Relaxed structures from a DFT study of an O vacancy near the interface of amorphous Al2O3 on amorphous InGa3Zn2O8

They can include metastable forms and reference structures, such as a clean host or a free molecule. Learned potentials proposed many of the starting structures, and made any amorphous part.

A reaction's end (Al52Ga30H2In10O157Zn20, charge +2), relaxed in r2SCAN:
271
Lattice="11 0 0 0 11 0 0 0 25.3497" pbc="T T T"
Ga 8.378 3.811 0.159
O 7.874 9.348 0.228
O 0.314 9.868 0.264
In 2.549 3.893 0.425
Zn 7.55 0.299 0.664
Zn 3.62 0.659 0.699
O 5.635 7.174 0.717
Ga 9.618 9.066 0.888
Ga 5.579 5.218 0.968
O 8.977 5.384 1.049
Ga 3.484 7.324 1.024
O 5.831 3.189 1.213
O 3.723 5.446 1.179
In 0.004 6.152 1.206
O 1.55 7.683 1.189
O 9.083 2.713 1.496
Zn 0.029 2.844 1.646
O 0.457 0.961 1.714
O 3.056 2.294 1.696
O 3.355 10.06 1.73
Zn 1.505 9.648 1.862
O 9.034 10.513 2.118
O 6.331 0.361 2.19
O 0.821 4.46 2.318
O 9.896 7.756 2.282
Ga 6.066 2.096 2.625
Zn 8.302 6.409 2.571
O 6.05 5.504 2.823
O 3.971 7.787 2.829
Ga 10.384 0.33 3.065
Zn 8.806 3.613 3.099
O 7.301 7.955 3.127
Ga 5.659 7.275 3.402
In 7.344 9.979 3.422
Ga 2.873 2.01 3.472
Ga 3.895 9.847 3.459
O 0.438 9.791 3.555
O 7.343 2.493 3.919
O 4.709 2.557 3.911
Zn 4.783 4.593 3.899
O 1.021 6.74 3.901
Ga 10.732 8.047 3.916
O 8.955 5.224 4.02
O 2.91 0.34 4.129
Ga 1.301 4.849 4.061
O 10.099 1.778 4.198
Zn 2.847 7.159 4.422
O 5.483 9.77 4.38
O 1.788 2.958 4.576
O 3.152 5.216 4.708
O 8.618 10.666 4.959
Ga 8.402 1.513 5.105
O 3.035 8.943 5.097
Zn 1.625 10.331 5.096
O 5.249 7.238 5.255
Ga 5.585 2.507 5.588
O 6.046 4.329 5.638
O 10.072 8.019 5.6
Zn 10.94 2.818 5.712
O 0.575 4.717 5.82
In 8.048 4.926 5.819
Ga 4.742 8.93 5.993
O 6.823 1.317 6.281
O 8.934 2.927 6.29
In 2.522 3.962 6.53
Zn 5.02 5.864 6.522
Zn 10.806 6.356 6.554
O 0.513 10.334 6.62
In 9.105 9.546 6.684
O 4.154 2.56 6.759
O 4.664 10.551 6.988
O 9.103 5.856 7.243
O 7.072 9.169 7.211
O 1.104 2.475 7.4
O 1.372 7.085 7.456
Ga 6.431 10.871 7.542
Zn 1.523 0.577 7.725
Ga 0.866 8.785 7.688
O 3.713 5.17 7.795
O 4.225 8.142 7.83
O 6.377 5.987 7.955
In 8.026 2.366 8.124
O 8.679 0.277 8.213
O 10.141 8.859 8.414
Ga 4.467 2.006 8.47
Ga 3.881 9.918 8.622
Zn 2.886 6.772 8.724
O 6.184 1.342 8.763
In 6.104 7.934 8.835
O 2.033 9.662 8.767
O 3.193 0.808 8.905
Zn 8.326 5.631 8.935
Ga 0.416 2.75 9.132
O 9.686 3.24 9.121
Ga 5.385 4.882 9.132
O 7.208 3.996 9.409
O 0.261 0.903 9.614
O 5.543 9.886 9.58
O 4.484 3.34 9.743
Ga 9.549 0.145 9.884
O 1.597 3.942 9.92
O 7.786 7.479 9.94
Ga 9.558 8.027 9.912
O 4.793 6.395 10.077
O 9.958 6.276 10.235
Zn 1.906 0.09 10.322
Zn 6.339 0.419 10.562
O 1.995 6.943 10.619
O 8.274 1.15 10.882
Ga 3.07 3.358 10.929
In 8.691 3.3 10.973
O 9.789 9.583 10.999
In 0.59 5.419 11.1
O 2.932 9.792 11.268
O 2.498 1.726 11.576
Zn 7.727 6.634 11.726
O 10.585 3.51 11.841
Ga 4.37 6.431 11.864
Ga 2.112 8.304 11.892
O 5.34 1.021 12.103
O 3.629 4.665 12.128
O 8.061 4.814 12.193
H 10.752 0.694 12.299
Zn 3.728 0.079 12.497
O 5.982 7.104 12.477
H 8.418 1.112 12.601
Ga 1.106 1.296 12.773
Ga 9.841 9.136 12.853
O 3.38 7.512 13.018
O 8.394 8.029 13.006
O 0.53 8.25 12.978
O 0.455 5.514 13.236
O 8.208 1.462 13.513
Ga 6.266 1.63 13.527
Al 10.838 3.896 13.561
O 2.084 10.936 13.564
O 6.218 3.477 13.698
Ga 6.649 8.371 13.675
Zn 4.341 4.108 13.796
Al 7.765 4.363 13.841
O 1.031 2.653 13.969
O 6.444 10.167 13.963
Al 0.601 6.934 14.232
O 9.346 3.847 14.543
O 9.781 10.084 14.456
O 7.434 5.751 14.847
Al 3.662 7.476 14.86
Ga 9.321 0.81 14.961
O 4.233 5.71 14.974
O 5.522 1.403 15.25
O 2.019 6.699 15.203
O 5.768 7.692 15.214
O 3.399 9.236 15.206
Al 2.081 10.426 15.234
O 10.279 7.258 15.331
O 3.267 3.407 15.404
Al 6.359 10.858 15.56
Al 1.385 2.464 15.775
Al 2.455 5.051 15.81
Al 5.821 5.902 15.756
O 0.753 4.201 15.937
Al 8.703 6.558 15.862
O 2.285 0.968 16.04
O 10.488 1.845 15.959
Al 10.012 8.971 15.999
O 7.989 0.285 16.139
O 0.701 9.633 16.074
Al 4.743 2.746 16.239
O 8.3 8.309 16.156
Al 9.835 3.563 16.393
O 5.794 4.188 16.523
O 5.697 9.776 16.716
O 9.004 5.144 16.906
Al 6.666 8.272 16.866
Al 4.061 9.243 16.89
O 8.093 2.831 16.984
O 4.035 7.513 17.029
O 6.793 6.422 17.231
Al 7.346 4.386 17.396
O 2.623 5.216 17.555
O 2.883 10.198 17.633
Al 7.962 1.225 17.666
O 4.316 1.978 17.718
O 1.565 2.53 17.782
Al 1.166 9.597 17.825
Al 2.702 1.024 17.936
O 10.261 9.099 18.133
O 10.344 3.445 18.219
Al 2.868 6.864 18.161
O 1.46 7.916 18.239
Al 1.252 4.288 18.328
O 6.533 0.598 18.43
O 9.425 0.825 18.545
O 0.935 0.198 18.605
Al 10.975 1.796 18.586
O 0.201 5.696 18.576
O 6.968 8.524 18.589
Al 9.552 5.017 18.984
Al 7.343 6.809 19.019
Al 10.832 7.395 18.986
O 7.584 4.754 19.109
O 9.087 6.823 19.092
Al 5.149 1.519 19.265
Al 9.549 10.248 19.38
O 4.71 9.315 19.565
Al 6.423 9.98 19.58
O 3.408 0.901 19.697
O 3.526 6.733 19.767
O 1.978 4.217 20.054
O 6.026 6.402 20.133
O 6.032 2.855 20.16
O 0.544 1.882 20.284
O 8.071 10.196 20.279
Al 1.081 0.134 20.497
Al 6.203 4.646 20.555
Al 4.944 7.803 20.579
O 2.163 9.696 20.589
O 5.7 0.406 20.686
O 9.882 4.668 20.695
O 0.264 7.439 20.701
Al 3.84 10.423 20.694
Al 3.025 5.451 20.843
O 10.548 10.283 20.796
Al 1.426 3.003 21.244
O 4.451 4.558 21.404
O 6.344 8.718 21.384
Al 6.65 1.737 21.507
Al 1.807 8.117 21.539
Al 0.151 5.772 21.579
O 8.332 2.315 21.924
O 1.909 6.235 21.95
O 3.692 8.188 21.863
Al 7.726 9.6 21.915
O 7.271 4.843 22.033
Al 8.936 4.146 22.117
O 1.103 0.377 22.296
O 2.788 2.409 22.26
O 0.569 3.987 22.386
O 3.982 10.875 22.514
Al 10.726 10.149 22.608
Al 4.221 3.352 22.677
O 9.191 9.026 22.734
O 9.882 5.961 22.819
O 7.199 0.118 22.852
O 5.706 2.413 22.86
O 0.917 8.795 23.041
Al 2.577 0.793 23.061
Al 6.661 5.742 23.439
O 5.101 6.389 23.392
Al 8.592 1.427 23.463
Al 9.345 7.432 23.548
Al 4.294 7.897 23.47
Al 5.465 10.805 23.524
O 10.044 0.464 23.889
O 9.359 3.608 23.876
Al 0.119 3.943 24.047
O 7.662 7.099 24.012
O 5.512 9.116 24.072
O 4.123 3.468 24.436
O 2.196 0.517 24.718
O 2.998 8.01 24.651
Al 5.767 2.579 24.773
O 6.709 4.557 24.812
Al 1.167 8.359 24.777
O 5.208 0.835 24.933
O 7.585 1.924 24.855
O 0.995 5.144 24.982
O 10.364 7.676 24.982
Al 6.667 8.179 25.044
O 0.631 2.578 25.05
Al 0.484 0.727 25.208

A reaction's end (Al52Ga30H2In10O157Zn20, charge +2), relaxed in r2SCAN:
271
Lattice="11 0 0 0 11 0 0 0 25.3497" pbc="T T T"
O 7.865 9.364 0.234
Ga 8.345 3.885 0.269
O 0.307 9.917 0.294
In 2.531 3.908 0.433
Zn 7.483 0.291 0.606
Zn 3.638 0.689 0.702
O 5.622 7.194 0.72
Ga 5.555 5.233 0.941
Ga 9.603 9.106 0.919
Ga 3.465 7.346 0.996
O 8.977 5.46 1.107
O 5.835 3.199 1.204
O 3.701 5.471 1.169
In 0.007 6.202 1.235
O 1.543 7.735 1.203
O 9.011 2.821 1.637
O 3.026 2.306 1.684
Zn 10.952 2.885 1.71
O 3.324 10.103 1.727
O 0.407 1.008 1.788
Zn 1.475 9.706 1.901
O 9.017 10.557 2.12
O 6.283 0.351 2.155
O 0.811 4.483 2.321
O 9.888 7.794 2.318
Ga 6.062 2.089 2.607
Zn 8.327 6.401 2.713
O 6.048 5.499 2.776
O 3.971 7.824 2.774
Ga 10.311 0.382 3.146
O 7.295 7.988 3.095
Zn 8.702 3.672 3.287
Ga 5.66 7.273 3.305
Ga 3.902 9.873 3.438
In 7.322 10.009 3.4
Ga 2.839 2.01 3.455
O 0.404 9.836 3.6
O 4.67 2.541 3.852
Zn 4.791 4.571 3.857
O 0.987 6.734 3.882
Ga 10.741 8.076 3.938
O 7.287 2.441 3.957
O 2.915 0.348 4.138
Ga 1.292 4.834 4.061
O 10.038 1.847 4.298
O 8.767 5.258 4.271
Zn 2.836 7.145 4.292
O 5.472 9.789 4.385
O 1.768 2.949 4.584
O 3.14 5.215 4.662
O 8.652 10.681 4.904
O 3.006 8.907 5.039
O 5.232 7.215 5.149
Zn 1.647 10.325 5.096
Ga 8.348 1.526 5.211
Ga 5.53 2.459 5.532
O 5.926 4.272 5.59
O 10.113 8.021 5.642
Zn 10.746 2.941 5.831
O 0.558 4.724 5.814
Ga 4.694 8.854 5.931
In 7.836 5.023 6.145
O 6.713 1.206 6.18
Zn 4.835 5.845 6.383
O 8.798 2.915 6.481
In 2.492 3.884 6.481
Zn 10.781 6.333 6.579
In 9.114 9.552 6.62
O 4.078 2.434 6.709
O 0.653 10.335 6.7
O 4.607 10.439 6.979
O 7.119 9.138 7.225
Ga 6.38 10.814 7.386
O 0.998 2.541 7.485
O 9.184 5.801 7.453
Zn 1.592 0.689 7.641
O 6.347 5.947 7.644
O 1.301 7.067 7.561
O 3.649 5.102 7.735
O 4.27 8.028 7.737
Ga 0.901 8.797 7.765
O 8.818 0.279 7.96
Ga 4.46 1.894 8.413
In 8.03 2.233 8.4
O 10.133 8.985 8.475
Zn 2.946 6.753 8.629
Ga 3.91 9.757 8.624
O 6.132 1.148 8.727
In 6.199 7.784 8.749
O 3.152 0.704 8.826
Ga 5.475 4.806 8.937
O 2.112 9.41 8.968
Ga 0.362 2.693 9.238
O 7.147 3.956 9.198
Zn 8.759 5.156 9.194
O 9.66 3.239 9.556
O 4.477 3.29 9.609
O 5.495 9.65 9.648
Ga 9.609 10.84 9.61
O 0.255 0.823 9.655
Ga 9.529 7.871 9.819
O 4.933 6.281 9.946
O 7.834 7.198 9.902
O 1.517 3.849 10.126
O 10.191 6.233 10.235
Zn 1.941 0.001 10.277
O 8.256 0.918 10.492
Zn 6.314 0.2 10.555
O 2.372 6.92 10.69
Ga 3.172 3.326 10.875
O 9.697 9.41 10.923
In 0.865 5.561 11.117
O 2.967 9.844 11.388
O 2.613 1.676 11.485
In 8.912 2.626 11.528
Ga 4.348 6.401 11.709
Zn 7.72 6.351 11.684
H 10.798 0.156 11.928
Ga 2.23 8.328 11.961
O 5.386 1.003 12.079
O 8.272 4.526 12.133
O 3.627 4.644 12.086
O 6.002 6.906 12.414
H 0.271 10.807 12.397
O 10.748 2.601 12.48
Zn 3.752 0.128 12.552
Ga 9.769 8.983 12.735
Ga 1.315 1.612 12.793
O 0.546 8.134 12.862
O 3.501 7.501 13.024
O 8.395 7.818 12.955
O 0.434 5.372 13.14
O 8.185 1.699 13.444
Ga 6.313 1.732 13.457
O 1.927 0.044 13.553
Ga 6.642 8.232 13.572
O 6.174 3.569 13.677
Zn 4.291 4.132 13.803
Al 7.832 4.295 13.823
Al 0.073 3.803 13.921
O 6.5 10.033 13.859
O 1.618 2.87 14.019
Al 0.603 6.829 14.133
O 9.759 10.087 14.248
O 9.416 3.964 14.603
Ga 9.277 0.887 14.757
O 7.465 5.722 14.797
Al 3.693 7.485 14.86
O 4.232 5.699 15.02
O 2.023 6.68 15.11
O 3.335 9.278 15.138
O 5.569 1.377 15.175
O 10.278 7.244 15.191
O 5.768 7.652 15.162
Al 2.003 10.465 15.219
Al 6.408 10.809 15.413
O 3.374 3.439 15.586
O 10.546 1.9 15.695
Al 5.87 5.861 15.717
Al 9.98 8.991 15.725
Al 1.634 2.534 15.821
O 0.771 4.231 15.788
Al 2.541 5.099 15.824
Al 8.735 6.523 15.812
O 8.038 0.262 16.026
O 2.354 0.954 16.062
O 8.341 8.296 16.107
O 0.604 9.686 16.072
Al 4.856 2.701 16.255
Al 9.84 3.538 16.385
O 5.875 4.16 16.516
O 5.704 9.78 16.612
Al 6.683 8.276 16.806
Al 4.047 9.294 16.811
O 9.028 5.15 16.922
O 8.15 2.8 16.96
O 3.988 7.559 16.953
O 6.807 6.435 17.193
Al 7.4 4.357 17.401
Al 8.009 1.167 17.589
O 2.588 5.269 17.566
O 2.863 10.167 17.64
O 4.386 1.927 17.72
O 1.62 2.58 17.759
Al 1.108 9.606 17.845
Al 2.741 1 17.96
O 10.394 3.452 18.186
Al 2.874 6.92 18.157
O 1.451 7.923 18.225
O 10.321 9.121 18.327
O 6.59 0.579 18.405
Al 1.278 4.323 18.401
O 9.468 0.828 18.507
O 6.968 8.546 18.534
O 0.982 0.245 18.611
Al 0.013 1.813 18.599
O 0.206 5.716 18.618
Al 9.557 5.046 18.985
Al 7.342 6.835 18.986
Al 10.825 7.436 19.023
O 7.61 4.736 19.104
O 9.081 6.835 19.101
Al 5.205 1.518 19.279
Al 9.56 10.287 19.438
Al 6.441 9.995 19.541
O 4.732 9.319 19.574
O 3.425 0.916 19.707
O 3.541 6.755 19.756
O 2 4.24 20.093
O 6.035 6.396 20.094
O 6.074 2.839 20.197
O 0.575 1.929 20.286
O 8.064 10.2 20.29
Al 1.103 0.173 20.521
Al 6.229 4.641 20.549
Al 4.969 7.81 20.58
O 2.165 9.723 20.609
O 5.707 0.397 20.666
O 9.902 4.697 20.698
O 0.259 7.465 20.743
Al 3.86 10.436 20.698
Al 3.049 5.49 20.857
O 10.54 10.391 20.855
Al 1.44 3.028 21.286
O 4.475 4.586 21.403
O 6.37 8.671 21.406
Al 6.691 1.687 21.576
Al 0.159 5.799 21.597
Al 1.804 8.155 21.565
O 3.699 8.196 21.861
Al 7.707 9.627 21.933
O 8.368 2.363 21.957
O 7.286 4.884 22.035
O 1.917 6.254 21.965
Al 8.949 4.204 22.118
O 1.123 0.441 22.314
O 2.81 2.451 22.287
O 0.549 3.995 22.419
O 3.98 10.898 22.521
Al 10.723 10.227 22.648
Al 4.249 3.392 22.689
O 7.119 0.135 22.81
O 9.19 9.079 22.764
O 5.73 2.457 22.879
O 9.876 5.963 22.851
Al 2.594 0.834 23.085
O 0.913 8.854 23.062
Al 6.666 5.773 23.439
O 5.093 6.392 23.415
Al 4.291 7.905 23.471
Al 5.459 10.804 23.525
Al 8.768 1.711 23.569
Al 9.348 7.471 23.558
O 10.084 0.558 23.939
O 9.352 3.587 23.929
O 7.664 7.127 24.014
Al 0.117 3.992 24.087
O 5.498 9.122 24.088
O 4.134 3.499 24.452
O 2.98 8.03 24.639
O 2.192 0.577 24.742
Al 5.779 2.591 24.773
O 6.727 4.601 24.824
Al 1.154 8.411 24.797
O 5.222 0.846 24.933
O 7.601 1.96 24.893
O 0.991 5.201 24.997
O 10.36 7.721 24.999
O 0.61 2.636 25.117
Al 6.664 8.192 25.055
Al 0.492 0.779 25.272

A reaction's end (Al52Ga30H2In10O157Zn20, charge +2), relaxed in HSE06:
271
Lattice="11 0 0 0 11 0 0 0 25.3497" pbc="T T T"
Ga 8.301 3.934 0.233
O 7.82 9.363 0.202
O 0.264 9.913 0.27
In 2.511 3.907 0.407
Zn 7.379 0.275 0.577
O 5.547 7.205 0.599
Zn 3.572 0.678 0.686
Ga 5.518 5.263 0.93
Ga 3.467 7.363 0.948
Ga 9.559 9.111 0.895
O 8.941 5.503 1.047
O 3.668 5.48 1.1
O 1.527 7.731 1.143
O 5.809 3.208 1.179
In 10.976 6.217 1.199
O 8.979 2.864 1.573
O 0.35 1.009 1.744
O 2.981 2.31 1.669
Zn 10.923 2.888 1.657
O 3.292 10.09 1.724
Zn 1.442 9.683 1.871
O 8.983 10.536 2.113
O 6.268 0.362 2.186
O 0.734 4.502 2.297
O 9.873 7.808 2.287
Ga 6.044 2.11 2.59
Zn 8.289 6.423 2.662
O 6 5.553 2.751
O 3.968 7.808 2.754
Ga 10.283 0.374 3.114
O 7.256 7.999 3.062
Zn 8.694 3.666 3.248
Ga 2.84 2.018 3.45
Ga 5.635 7.307 3.401
Ga 3.884 9.86 3.429
In 7.311 10.008 3.412
O 0.393 9.853 3.581
O 4.662 2.575 3.836
O 7.272 2.466 3.93
Zn 4.78 4.609 3.868
O 0.946 6.765 3.857
Ga 10.702 8.104 3.92
Ga 1.246 4.859 4.019
O 2.929 0.352 4.122
O 8.745 5.271 4.2
O 10.004 1.852 4.252
Zn 2.801 7.141 4.255
O 5.457 9.681 4.355
O 1.735 2.954 4.545
O 3.089 5.215 4.575
O 8.65 10.682 4.897
O 2.996 8.893 5.022
Zn 1.648 10.327 5.087
Ga 8.324 1.521 5.169
O 5.222 7.164 5.236
Ga 5.545 2.485 5.507
O 5.96 4.301 5.573
O 10.076 8.071 5.62
Zn 10.778 2.915 5.776
O 0.509 4.746 5.757
Ga 4.652 8.823 5.951
O 6.683 1.165 6.093
In 7.881 5.01 6.07
O 8.765 2.927 6.431
In 2.466 3.911 6.41
Zn 4.891 5.779 6.528
Zn 10.804 6.396 6.545
O 4.111 2.512 6.688
In 9.153 9.61 6.657
O 0.699 10.359 6.711
O 4.591 10.422 6.961
O 7.163 9.187 7.247
O 1.044 2.554 7.408
O 9.171 5.838 7.375
Ga 6.348 10.83 7.374
O 1.262 7.15 7.604
O 3.485 5.155 7.66
Zn 1.6 0.685 7.752
O 6.395 5.821 7.802
O 4.302 8.04 7.802
Ga 0.927 8.878 7.842
O 8.945 0.339 7.976
Ga 4.502 2.015 8.393
In 8.135 2.263 8.357
O 10.166 9.057 8.522
O 6.198 1.266 8.639
Zn 2.917 6.753 8.604
Ga 3.944 9.808 8.655
O 3.251 0.791 8.845
In 6.238 7.812 8.753
O 2.148 9.54 9.008
Zn 8.927 5.262 9.15
Ga 0.469 2.79 9.161
Ga 5.723 4.816 9.247
O 9.766 3.337 9.379
O 0.394 0.925 9.603
O 4.555 3.372 9.64
O 7.354 3.932 9.553
O 5.594 9.759 9.563
Ga 9.74 10.986 9.658
O 7.89 7.312 9.916
Ga 9.583 7.999 9.902
O 5.022 6.319 10.038
O 1.611 3.943 10.066
O 10.267 6.348 10.26
Zn 2.157 0.18 10.414
O 8.338 1.095 10.438
Zn 6.376 0.331 10.489
O 2.421 6.978 10.791
Ga 3.206 3.363 10.91
O 9.791 9.559 10.979
In 0.895 5.575 11.164
In 8.686 2.964 11.294
O 3.155 9.871 11.426
O 2.621 1.786 11.581
Zn 7.677 6.544 11.717
Ga 4.275 6.496 11.75
H 0.205 2.646 11.853
Ga 2.261 8.446 12.043
O 5.514 1.012 12.068
O 10.62 3.366 12.101
O 3.647 4.704 12.098
H 0.274 0.48 12.231
O 8.228 4.747 12.199
O 5.945 7.02 12.452
Ga 9.825 9.131 12.788
Ga 1.558 1.076 12.945
O 0.572 8.245 12.933
Zn 4.286 10.637 12.859
O 8.343 8.053 12.967
O 3.476 7.577 13.147
O 0.598 5.482 13.214
O 8.244 1.759 13.427
Ga 6.372 1.774 13.466
Ga 6.587 8.277 13.633
O 6.219 3.6 13.68
Zn 4.361 4.193 13.784
O 2.513 10.81 13.795
Al 0.06 3.913 13.881
Al 7.846 4.344 13.852
O 6.08 10.048 13.888
O 1.131 2.489 13.99
Al 0.687 6.935 14.2
O 9.762 10.152 14.342
O 9.423 3.95 14.613
Ga 9.226 0.929 14.796
O 7.479 5.743 14.846
Al 3.724 7.495 15
O 4.246 5.721 15.054
O 5.5 1.425 15.153
O 2.046 6.714 15.248
O 10.286 7.258 15.197
O 5.833 7.655 15.248
O 3.307 3.42 15.389
O 3.524 9.173 15.459
Al 2.253 10.366 15.501
Al 6.224 10.833 15.479
O 0.795 4.216 15.676
Al 1.382 2.454 15.795
Al 2.517 5.051 15.8
Al 5.867 5.875 15.766
Al 8.753 6.539 15.846
Al 10.026 8.996 15.763
O 10.43 1.869 15.922
O 7.896 0.303 15.976
O 2.276 1.004 16.111
O 0.666 9.63 16.095
Al 4.752 2.735 16.211
O 8.382 8.306 16.158
Al 9.732 3.52 16.416
O 5.809 4.174 16.53
O 5.734 9.759 16.736
Al 6.728 8.268 16.837
O 9.013 5.148 16.94
O 8.064 2.826 16.974
O 6.84 6.402 17.232
O 4.095 7.441 17.159
Al 4.15 9.192 17.281
Al 7.34 4.394 17.415
Al 7.93 1.175 17.562
O 2.553 5.178 17.556
O 2.796 10.208 17.578
O 4.314 1.979 17.702
O 1.523 2.589 17.763
Al 2.666 1.055 17.948
Al 1.079 9.584 17.875
O 10.325 3.462 18.202
Al 2.823 6.813 18.172
O 1.458 7.905 18.26
O 10.301 9.096 18.321
O 6.528 0.599 18.404
Al 1.231 4.293 18.421
O 9.393 0.81 18.469
O 0.909 0.238 18.601
Al 10.931 1.802 18.558
O 0.189 5.707 18.612
O 6.969 8.505 18.573
Al 9.534 5.033 18.987
Al 7.327 6.795 19.017
Al 10.805 7.418 19.027
O 7.57 4.729 19.127
O 9.065 6.813 19.123
Al 5.146 1.514 19.245
O 4.625 9.297 19.35
Al 9.521 10.285 19.405
Al 6.402 9.96 19.547
O 3.368 0.913 19.669
O 3.485 6.703 19.782
O 1.946 4.236 20.112
O 5.992 6.376 20.103
O 6.027 2.805 20.197
O 0.504 1.929 20.256
O 8.029 10.249 20.265
Al 1.039 0.179 20.491
Al 4.894 7.78 20.488
O 5.603 0.347 20.621
Al 6.18 4.612 20.551
O 2.109 9.733 20.561
O 9.875 4.688 20.7
O 0.231 7.447 20.741
Al 3.812 10.425 20.657
O 10.492 10.373 20.826
Al 3.005 5.459 20.899
O 6.273 8.773 21.212
Al 1.37 3.009 21.274
O 4.43 4.535 21.399
Al 6.647 1.649 21.55
Al 1.755 8.165 21.536
Al 0.131 5.79 21.603
O 3.671 8.277 21.778
O 8.315 2.359 21.948
Al 7.643 9.637 21.881
O 7.238 4.867 22.027
O 1.891 6.273 21.985
Al 8.902 4.202 22.102
O 1.053 0.445 22.281
O 2.742 2.433 22.268
O 0.52 4.005 22.412
O 3.913 10.906 22.492
Al 10.66 10.228 22.616
O 7.048 0.125 22.747
Al 4.202 3.331 22.666
O 9.118 9.073 22.714
O 9.833 5.963 22.836
O 5.667 2.384 22.862
O 0.862 8.867 23.028
Al 2.523 0.818 23.056
O 5.053 6.442 23.262
Al 6.603 5.785 23.403
Al 4.248 7.944 23.4
Al 9.304 7.475 23.527
Al 5.398 10.841 23.48
Al 8.736 1.735 23.56
O 10.03 0.553 23.909
O 9.313 3.589 23.907
O 7.61 7.143 23.948
O 5.483 9.141 23.988
Al 0.081 3.984 24.072
O 4.096 3.466 24.422
O 2.955 8.06 24.585
O 2.141 0.557 24.712
Al 5.737 2.573 24.762
O 6.672 4.633 24.801
Al 1.121 8.422 24.761
O 5.191 0.82 24.939
O 7.548 1.952 24.859
O 0.956 5.175 24.991
O 10.32 7.734 24.96
Al 6.62 8.211 24.989
O 0.577 2.619 25.074
Al 0.442 0.768 25.244
